Relaxed surfaces of Al3GaAs4 (I-42m)

Miller indices refer to the conventional cell with roughly a = 5.7 Å, c = 11.3 Å. A slab's termination, or an adsorbate's site, needn't be the most stable one. Unless it was free, the lattice is the bulk crystal's, which may come from another functional.

A (102) slab with NH3 added as an adsorbate (Al12As16Ga4H3N), relaxed in r2SCAN with the first 16 atoms held:
36
Lattice="5.6761 0 0 0 16.053 0 0 0 19.9641" pbc="T T F"
As 4.287 4.013 5.493
As 4.268 8.024 5.497
As 4.264 12.046 5.492
As 4.262 16.048 5.494
Al 3.12 2.013 6.208
Al 3.123 6.014 6.205
Al 3.123 10.031 6.213
Ga 3.102 14.046 6.211
Al 5.522 0.002 7.603
Ga 5.528 4.013 7.622
Al 5.524 8.023 7.603
Al 5.52 12.04 7.606
As 1.282 2.004 7.779
As 1.288 6.022 7.782
As 1.271 10.032 7.764
As 1.271 14.047 7.794
As 4.114 4.029 9.716
As 4.142 8.019 9.662
As 4.124 12.021 9.697
As 4.116 16.051 9.672
Ga 2.677 9.998 9.835
Al 2.696 2.013 9.854
Al 2.673 6.048 9.855
Al 2.7 14.034 9.854
Ga 0.276 -0.001 11.245
Al 0.296 4.004 11.268
Al 0.298 12.045 11.262
Al 0.026 8.03 11.542
As 1.443 1.991 11.973
As 1.405 6.032 11.958
As 1.417 10.018 11.953
As 1.443 14.057 11.97
H 3.74 7.213 12.97
N 4.352 8.033 13.03
H 3.719 8.838 12.953
H 4.758 8.048 13.961

A (102) slab with NH3 added as an adsorbate (Al12As16Ga4H3N), relaxed in r2SCAN with the first 16 atoms held:
36
Lattice="5.6761 0 0 0 16.053 0 0 0 19.9641" pbc="T T F"
As 4.287 4.013 5.493
As 4.268 8.024 5.497
As 4.264 12.046 5.492
As 4.262 16.048 5.494
Al 3.12 2.013 6.208
Al 3.123 6.014 6.205
Al 3.123 10.031 6.213
Ga 3.102 14.046 6.211
Al 5.522 0.002 7.603
Ga 5.528 4.013 7.622
Al 5.524 8.023 7.603
Al 5.52 12.04 7.606
As 1.282 2.004 7.779
As 1.288 6.022 7.782
As 1.271 10.032 7.764
As 1.271 14.047 7.794
As 4.126 -0.001 9.654
As 4.115 4.001 9.712
As 4.13 8.025 9.684
As 4.127 12.055 9.697
Ga 2.701 10.04 9.838
Al 2.675 1.984 9.851
Al 2.696 6.016 9.858
Al 2.678 14.066 9.854
Al 0.295 4.023 11.263
Al 0.292 8.032 11.257
Al 0.296 12.025 11.267
Ga 0.054 0 11.492
As 1.412 1.998 11.959
As 1.442 6.029 11.971
As 1.46 10.027 11.974
As 1.411 14.054 11.957
H 3.745 0.82 13.018
H 3.741 15.242 13.02
N 4.357 0.003 13.077
H 4.806 0.005 13.987
